Relaxed structures from a DFT study of the reaction Si (second layer) + Ge (top layer) → Si (top layer) + Ge (second layer) (direct exchange between the top two layers; the two bonded atoms swap places directly, with no adatom or vacancy to help) on clean Ge(001)-2×1

They can include metastable forms and reference structures, such as a clean host or a free molecule. Learned potentials proposed many of the starting structures, and made any amorphous part.

A slab (Ge111H32Si), relaxed in r2SCAN+rVV10 with the first 64 atoms held:
144
Lattice="16.001 0 0 0 16.001 0 0 0 22.5" pbc="T T F"
H 2 0.829 6
H 6 0.829 6
H 10.001 0.829 6
H 14.001 0.829 6
H 2 3.171 6
H 6 3.171 6
H 10.001 3.171 6
H 14.001 3.171 6
H 2 4.829 6
H 6 4.829 6
H 10.001 4.829 6
H 14.001 4.829 6
H 2 7.171 6
H 6 7.171 6
H 10.001 7.171 6
H 14.001 7.171 6
H 2 8.83 6
H 6 8.83 6
H 10.001 8.83 6
H 14.001 8.83 6
H 2 11.172 6
H 6 11.172 6
H 10.001 11.172 6
H 14.001 11.172 6
H 2 12.83 6
H 6 12.83 6
H 10.001 12.83 6
H 14.001 12.83 6
H 2 15.172 6
H 6 15.172 6
H 10.001 15.172 6
H 14.001 15.172 6
Ge 2 2 7
Ge 6 2 7
Ge 10.001 2 7
Ge 14.001 2 7
Ge 2 6 7
Ge 6 6 7
Ge 10.001 6 7
Ge 14.001 6 7
Ge 2 10.001 7
Ge 6 10.001 7
Ge 10.001 10.001 7
Ge 14.001 10.001 7
Ge 2 14.001 7
Ge 6 14.001 7
Ge 10.001 14.001 7
Ge 14.001 14.001 7
Ge 0 2 8.414
Ge 4 2 8.414
Ge 8.001 2 8.414
Ge 12.001 2 8.414
Ge 0 6 8.414
Ge 4 6 8.414
Ge 8.001 6 8.414
Ge 12.001 6 8.414
Ge 0 10.001 8.414
Ge 4 10.001 8.414
Ge 8.001 10.001 8.414
Ge 12.001 10.001 8.414
Ge 0 14.001 8.414
Ge 4 14.001 8.414
Ge 8.001 14.001 8.414
Ge 12.001 14.001 8.414
Ge 4.011 0 9.824
Ge 7.934 0 9.822
Ge 12.011 0 9.826
Ge 15.934 0 9.824
Ge 4.069 4.002 9.824
Ge 7.989 4 9.823
Ge 12.068 4 9.822
Ge 15.992 4.001 9.825
Ge 4.014 7.999 9.826
Ge 7.934 8.001 9.821
Ge 12.014 7.999 9.825
Ge 15.937 8 9.824
Ge 4.063 12.001 9.822
Ge 7.987 12.002 9.823
Ge 12.065 12.001 9.823
Ge 15.986 12.001 9.826
Ge 1.965 0.001 11.144
Ge 9.964 -0.001 11.145
Ge 2.038 4.004 11.144
Ge 10.036 4.001 11.139
Ge 1.967 8.001 11.145
Ge 9.965 8.003 11.139
Ge 2.032 12.003 11.143
Ge 10.033 12.003 11.142
Ge 5.968 0 11.328
Ge 13.968 0 11.332
Ge 6.036 4.006 11.332
Ge 14.034 3.998 11.328
Ge 5.972 7.996 11.331
Ge 13.97 8 11.33
Ge 6.029 12.002 11.327
Ge 14.029 11.997 11.333
Ge 2 2.003 12.531
Ge 9.998 2.002 12.528
Ge 2.015 6.003 12.539
Ge 9.991 6.002 12.531
Ge 1.998 10.003 12.532
Ge 9.995 10.003 12.528
Ge 1.998 14.002 12.535
Ge 9.997 14 12.536
Ge 5.998 2.001 12.785
Ge 13.999 2.001 12.793
Ge 6.043 6.003 12.805
Ge 14.005 5.998 12.788
Ge 5.995 10.001 12.784
Ge 13.996 9.996 12.797
Ge 5.999 14.001 12.788
Ge 13.998 13.999 12.791
Ge 0.088 1.868 14.128
Ge 8.083 1.884 14.123
Ge 3.914 2.127 14.124
Ge 11.907 2.131 14.125
Ge 3.938 5.869 14.131
Ge 11.915 5.867 14.124
Ge 0.093 6.126 14.128
Si 8.117 6.123 14.081
Ge 0.086 9.866 14.129
Ge 8.078 9.858 14.119
Ge 3.911 10.128 14.123
Ge 11.901 10.124 14.128
Ge 3.914 13.868 14.128
Ge 11.912 13.867 14.13
Ge 0.084 14.126 14.128
Ge 8.083 14.126 14.129
Ge 11.012 -0.001 14.908
Ge 0.991 3.997 14.913
Ge 8.968 4.032 14.883
Ge 3.024 7.994 14.912
Ge 10.998 7.987 14.904
Ge 0.984 11.996 14.914
Ge 8.976 11.989 14.918
Ge 3.015 15.997 14.911
Ge 8.621 0.007 15.737
Ge 3.384 3.997 15.74
Ge 11.353 4.005 15.734
Ge 8.597 7.945 15.686
Ge 0.632 7.996 15.741
Ge 3.376 11.997 15.741
Ge 11.369 11.995 15.743
Ge 0.624 15.998 15.74

A slab (Ge111H32Si), relaxed in r2SCAN+rVV10 with the first 64 atoms held:
144
Lattice="16.001 0 0 0 16.001 0 0 0 22.5" pbc="T T F"
H 2 0.829 6
H 6 0.829 6
H 10.001 0.829 6
H 14.001 0.829 6
H 2 3.171 6
H 6 3.171 6
H 10.001 3.171 6
H 14.001 3.171 6
H 2 4.829 6
H 6 4.829 6
H 10.001 4.829 6
H 14.001 4.829 6
H 2 7.171 6
H 6 7.171 6
H 10.001 7.171 6
H 14.001 7.171 6
H 2 8.83 6
H 6 8.83 6
H 10.001 8.83 6
H 14.001 8.83 6
H 2 11.172 6
H 6 11.172 6
H 10.001 11.172 6
H 14.001 11.172 6
H 2 12.83 6
H 6 12.83 6
H 10.001 12.83 6
H 14.001 12.83 6
H 2 15.172 6
H 6 15.172 6
H 10.001 15.172 6
H 14.001 15.172 6
Ge 2 2 7
Ge 6 2 7
Ge 10.001 2 7
Ge 14.001 2 7
Ge 2 6 7
Ge 6 6 7
Ge 10.001 6 7
Ge 14.001 6 7
Ge 2 10.001 7
Ge 6 10.001 7
Ge 10.001 10.001 7
Ge 14.001 10.001 7
Ge 2 14.001 7
Ge 6 14.001 7
Ge 10.001 14.001 7
Ge 14.001 14.001 7
Ge 0 2 8.414
Ge 4 2 8.414
Ge 8.001 2 8.414
Ge 12.001 2 8.414
Ge 0 6 8.414
Ge 4 6 8.414
Ge 8.001 6 8.414
Ge 12.001 6 8.414
Ge 0 10.001 8.414
Ge 4 10.001 8.414
Ge 8.001 10.001 8.414
Ge 12.001 10.001 8.414
Ge 0 14.001 8.414
Ge 4 14.001 8.414
Ge 8.001 14.001 8.414
Ge 12.001 14.001 8.414
Ge 4.066 0.001 9.825
Ge 15.988 0.001 9.826
Ge 4.01 4 9.825
Ge 7.939 4 9.825
Ge 12.011 4 9.827
Ge 15.934 4 9.825
Ge 4.066 7.999 9.825
Ge 7.986 8.003 9.821
Ge 12.069 8.002 9.82
Ge 15.988 8 9.826
Ge 4.013 12 9.825
Ge 7.938 12.001 9.824
Ge 12.013 12 9.825
Ge 15.937 12.001 9.823
Ge 7.986 15.999 9.821
Ge 12.069 15.999 9.819
Ge 2.034 0.001 11.145
Ge 1.965 4 11.146
Ge 2.034 8.001 11.145
Ge 10.034 8.01 11.128
Ge 1.967 12 11.144
Ge 9.968 11.999 11.147
Ge 10.035 15.991 11.128
Ge 9.967 3.999 11.153
Ge 6.034 0.001 11.332
Ge 14.031 0.002 11.332
Ge 5.969 4.001 11.326
Ge 13.967 4.001 11.334
Ge 6.034 7.999 11.332
Ge 14.031 7.999 11.333
Ge 5.971 12.001 11.33
Ge 13.97 12.001 11.33
Ge 1.999 2 12.537
Ge 10.009 1.979 12.522
Ge 1.999 6.001 12.534
Ge 10.009 6.02 12.519
Ge 2 10.001 12.535
Ge 10.005 9.997 12.533
Ge 2.001 14.001 12.532
Ge 10.005 14.002 12.529
Ge 5.997 2.005 12.792
Ge 13.996 2.001 12.798
Ge 5.997 5.996 12.794
Ge 13.995 6 12.8
Ge 6.002 10 12.791
Ge 14.001 10.001 12.79
Ge 6.001 14.002 12.792
Ge 14.001 14.001 12.791
Ge 3.912 1.872 14.133
Ge 11.904 1.857 14.134
Ge 0.085 2.129 14.132
Ge 8.096 2.13 14.114
Ge 0.086 5.87 14.131
Ge 8.098 5.872 14.113
Ge 3.91 6.131 14.131
Ge 11.902 6.146 14.133
Ge 3.915 9.871 14.129
Ge 11.916 9.871 14.129
Ge 0.086 10.129 14.129
Ge 8.091 10.124 14.125
Ge 0.088 13.87 14.127
Ge 8.093 13.878 14.123
Ge 3.913 14.132 14.127
Ge 11.914 14.134 14.128
Ge 0.986 -0.001 14.916
Ge 8.989 0.004 14.937
Ge 3.011 4.001 14.919
Ge 10.984 4.002 14.87
Ge 0.986 8 14.917
Ge 8.989 7.998 14.937
Ge 3.015 12.001 14.914
Ge 11.014 12.002 14.907
Si 8.681 4.001 15.569
Ge 3.377 -0.001 15.744
Ge 0.621 4 15.746
Ge 3.377 8.003 15.745
Ge 0.624 12 15.742
Ge 8.626 12.002 15.736
Ge 11.387 8.009 15.759
Ge 11.387 15.996 15.757

A slab (Ge111H32Si), relaxed in r2SCAN+rVV10 with the first 64 atoms held:
144
Lattice="16.001 0 0 0 16.001 0 0 0 22.5" pbc="T T F"
H 2 0.829 6
H 6 0.829 6
H 10.001 0.829 6
H 14.001 0.829 6
H 2 3.171 6
H 6 3.171 6
H 10.001 3.171 6
H 14.001 3.171 6
H 2 4.829 6
H 6 4.829 6
H 10.001 4.829 6
H 14.001 4.829 6
H 2 7.171 6
H 6 7.171 6
H 10.001 7.171 6
H 14.001 7.171 6
H 2 8.83 6
H 6 8.83 6
H 10.001 8.83 6
H 14.001 8.83 6
H 2 11.172 6
H 6 11.172 6
H 10.001 11.172 6
H 14.001 11.172 6
H 2 12.83 6
H 6 12.83 6
H 10.001 12.83 6
H 14.001 12.83 6
H 2 15.172 6
H 6 15.172 6
H 10.001 15.172 6
H 14.001 15.172 6
Ge 2 2 7
Ge 6 2 7
Ge 10.001 2 7
Ge 14.001 2 7
Ge 2 6 7
Ge 6 6 7
Ge 10.001 6 7
Ge 14.001 6 7
Ge 2 10.001 7
Ge 6 10.001 7
Ge 10.001 10.001 7
Ge 14.001 10.001 7
Ge 2 14.001 7
Ge 6 14.001 7
Ge 10.001 14.001 7
Ge 14.001 14.001 7
Ge 0 2 8.414
Ge 4 2 8.414
Ge 8.001 2 8.414
Ge 12.001 2 8.414
Ge 0 6 8.414
Ge 4 6 8.414
Ge 8.001 6 8.414
Ge 12.001 6 8.414
Ge 0 10.001 8.414
Ge 4 10.001 8.414
Ge 8.001 10.001 8.414
Ge 12.001 10.001 8.414
Ge 0 14.001 8.414
Ge 4 14.001 8.414
Ge 8.001 14.001 8.414
Ge 12.001 14.001 8.414
Ge 4.061 0 9.823
Ge 7.987 -0.001 9.825
Ge 12.065 0.001 9.823
Ge 15.986 0.001 9.826
Ge 4.014 4.003 9.825
Ge 7.934 3.999 9.821
Ge 12.014 4.001 9.825
Ge 15.938 4.001 9.824
Ge 4.068 7.999 9.826
Ge 7.99 8.001 9.823
Ge 12.068 8 9.823
Ge 15.992 8.002 9.827
Ge 4.013 12.001 9.824
Ge 7.936 12 9.823
Ge 12.013 12 9.825
Ge 15.935 12.001 9.825
Ge 2.031 0.003 11.145
Ge 1.968 4.005 11.144
Ge 9.965 3.992 11.14
Ge 2.039 8.003 11.143
Ge 10.036 7.996 11.139
Ge 1.965 12.003 11.142
Ge 9.966 11.991 11.142
Ge 10.033 15.993 11.143
Ge 6.029 -0.001 11.328
Ge 14.029 0.003 11.333
Ge 5.972 4.005 11.331
Ge 13.97 4.001 11.331
Ge 6.037 7.995 11.332
Ge 14.034 8.004 11.329
Ge 5.969 12.003 11.327
Ge 13.968 12.002 11.333
Ge 1.997 2.005 12.531
Ge 9.994 1.991 12.532
Ge 2.014 6.003 12.535
Ge 9.99 5.995 12.529
Ge 1.999 10.005 12.532
Ge 9.997 9.992 12.533
Ge 1.998 14.003 12.533
Ge 9.998 13.99 12.529
Ge 5.993 2.001 12.783
Ge 13.995 2.004 12.794
Ge 6.041 5.998 12.806
Ge 14.005 6.002 12.788
Ge 6 10.001 12.783
Ge 13.998 10.001 12.793
Ge 6.001 14.001 12.789
Ge 13.998 14.004 12.793
Ge 3.91 1.871 14.125
Ge 11.901 1.882 14.127
Ge 0.085 2.13 14.125
Ge 8.074 2.148 14.124
Ge 0.094 5.871 14.124
Si 8.118 5.882 14.078
Ge 3.934 6.127 14.129
Ge 11.914 6.141 14.12
Ge 3.917 9.873 14.121
Ge 11.906 9.871 14.128
Ge 0.085 10.128 14.127
Ge 8.081 10.118 14.126
Ge 0.084 13.869 14.131
Ge 8.09 13.88 14.121
Ge 3.914 14.132 14.124
Ge 11.909 14.138 14.127
Ge 8.976 0.019 14.914
Ge 3.021 4.003 14.915
Ge 10.998 4.021 14.9
Ge 0.995 8 14.908
Ge 8.968 7.972 14.886
Ge 3.017 12.001 14.91
Ge 11.011 12.005 14.911
Ge 0.985 15.999 14.913
Ge 3.375 -0.001 15.74
Ge 11.365 0.01 15.737
Ge 0.627 4.001 15.738
Ge 8.599 4.063 15.686
Ge 3.384 8.002 15.733
Ge 11.353 7.997 15.738
Ge 0.625 11.997 15.744
Ge 8.62 11.999 15.734

A slab (Ge111H32Si), relaxed in r2SCAN+rVV10 with the first 64 atoms held:
144
Lattice="16.001 0 0 0 16.001 0 0 0 22.5" pbc="T T F"
H 2 0.829 6
H 6 0.829 6
H 10.001 0.829 6
H 14.001 0.829 6
H 2 3.171 6
H 6 3.171 6
H 10.001 3.171 6
H 14.001 3.171 6
H 2 4.829 6
H 6 4.829 6
H 10.001 4.829 6
H 14.001 4.829 6
H 2 7.171 6
H 6 7.171 6
H 10.001 7.171 6
H 14.001 7.171 6
H 2 8.83 6
H 6 8.83 6
H 10.001 8.83 6
H 14.001 8.83 6
H 2 11.172 6
H 6 11.172 6
H 10.001 11.172 6
H 14.001 11.172 6
H 2 12.83 6
H 6 12.83 6
H 10.001 12.83 6
H 14.001 12.83 6
H 2 15.172 6
H 6 15.172 6
H 10.001 15.172 6
H 14.001 15.172 6
Ge 2 2 7
Ge 6 2 7
Ge 10.001 2 7
Ge 14.001 2 7
Ge 2 6 7
Ge 6 6 7
Ge 10.001 6 7
Ge 14.001 6 7
Ge 2 10.001 7
Ge 6 10.001 7
Ge 10.001 10.001 7
Ge 14.001 10.001 7
Ge 2 14.001 7
Ge 6 14.001 7
Ge 10.001 14.001 7
Ge 14.001 14.001 7
Ge 0 2 8.414
Ge 4 2 8.414
Ge 8.001 2 8.414
Ge 12.001 2 8.414
Ge 0 6 8.414
Ge 4 6 8.414
Ge 8.001 6 8.414
Ge 12.001 6 8.414
Ge 0 10.001 8.414
Ge 4 10.001 8.414
Ge 8.001 10.001 8.414
Ge 12.001 10.001 8.414
Ge 0 14.001 8.414
Ge 4 14.001 8.414
Ge 8.001 14.001 8.414
Ge 12.001 14.001 8.414
Ge 4.064 0 9.824
Ge 7.989 0 9.827
Ge 12.065 0.001 9.824
Ge 15.988 0 9.825
Ge 4.014 4.002 9.825
Ge 7.934 3.999 9.822
Ge 12.013 4 9.824
Ge 15.936 4.001 9.824
Ge 4.064 8.001 9.823
Ge 7.99 8 9.825
Ge 12.068 8 9.822
Ge 15.99 8.003 9.826
Ge 4.015 12 9.826
Ge 7.934 12.001 9.821
Ge 12.013 12.001 9.824
Ge 15.935 12.001 9.825
Ge 2.033 0.002 11.146
Ge 1.968 4.003 11.143
Ge 9.965 3.991 11.138
Ge 2.036 8.003 11.143
Ge 10.038 7.995 11.142
Ge 1.966 12.003 11.142
Ge 9.964 11.991 11.135
Ge 10.035 15.993 11.148
Ge 6.032 0.002 11.331
Ge 14.031 0.001 11.33
Ge 5.971 4.004 11.332
Ge 13.968 4.002 11.332
Ge 6.031 8.002 11.326
Ge 14.033 8.002 11.33
Ge 5.971 12.001 11.333
Ge 13.967 12.001 11.332
Ge 2 2.004 12.532
Ge 9.997 1.995 12.536
Ge 2.002 6.002 12.533
Ge 9.998 5.99 12.523
Ge 2 10.003 12.533
Ge 9.997 9.996 12.528
Ge 2 14.002 12.533
Ge 9.998 13.986 12.528
Ge 5.999 2.003 12.791
Ge 14 2.001 12.79
Ge 6.006 6.007 12.792
Ge 14.001 6.004 12.792
Ge 6.007 9.999 12.79
Ge 14 9.999 12.792
Ge 6.004 14.002 12.791
Ge 14 14.003 12.792
Ge 3.912 1.872 14.127
Ge 11.912 1.877 14.126
Ge 0.086 2.129 14.124
Ge 8.082 2.146 14.135
Ge 0.089 5.87 14.127
Ge 8.094 5.919 14.136
Ge 3.916 6.131 14.128
Ge 11.906 6.133 14.118
Ge 3.918 9.872 14.123
Ge 11.904 9.879 14.121
Ge 0.086 10.128 14.128
Ge 8.089 10.097 14.143
Ge 0.086 13.869 14.131
Ge 8.092 13.873 14.123
Ge 3.916 14.133 14.125
Ge 11.911 14.135 14.124
Si 9 8.009 14.831
Ge 8.982 0.012 14.909
Ge 3.015 4.003 14.915
Ge 11.014 4.007 14.915
Ge 0.993 8 14.91
Ge 3.018 12.001 14.909
Ge 11.014 12.008 14.919
Ge 0.986 15.998 14.913
Ge 3.376 0 15.741
Ge 11.368 0.006 15.734
Ge 0.623 3.999 15.739
Ge 8.62 4.028 15.744
Ge 3.379 8.003 15.737
Ge 11.296 8.004 15.702
Ge 0.626 11.997 15.745
Ge 8.619 11.994 15.741
